Relaxed structures from a DFT study of the gas-phase oxidative addition Pt(PF3)3 + SiH4 → PtH(SiH3)(PF3)3

They can include metastable forms and fragments. Learned potentials proposed many of the starting structures.

A free molecule (9 F, 4 H, 3 P, 1 Pt and 1 Si atoms, singlet), relaxed in ωB97X-D3(BJ):
18
pbc="F F F"
Pt -0.047 -0.154 0.55
F -0.481 3.083 0.52
P -1.13 1.736 0.957
F -2.538 1.948 0.328
F -1.473 2.108 2.427
F 2.962 1.12 0.581
P 2.165 -0.214 0.682
F 2.959 -1.034 -0.378
F 2.829 -0.787 1.966
F -1.808 -2.869 1.001
P -1.163 -1.96 -0.083
F -2.4 -1.793 -1.015
F -0.415 -3.06 -0.894
H -0.175 -0.593 2.117
Si 0.146 0.505 -1.788
H 1.502 1.026 -2.112
H -0.823 1.575 -2.148
H -0.108 -0.634 -2.711

The products' complex (9 F, 4 H, 3 P, 1 Pt and 1 Si atoms, singlet), relaxed in ωB97X-D3(BJ):
18
pbc="F F F"
Pt -0.066 -0.15 -0.241
F -3.113 0.64 -1.402
P -2.293 0.229 -0.138
F -3.198 -0.948 0.335
F -2.813 1.333 0.837
F 2.293 1.326 1.458
P 0.808 1.446 1.019
F 0.156 1.728 2.399
F 0.859 2.907 0.478
F 1.848 -0.864 -2.798
P 0.905 0.237 -2.228
F 0.047 0.465 -3.512
F 1.861 1.463 -2.364
Si 0.626 -1.763 1.404
H -0.501 -2.614 1.866
H 1.712 -2.659 0.932
H 1.15 -1.081 2.621
H -0.282 -1.696 -0.665
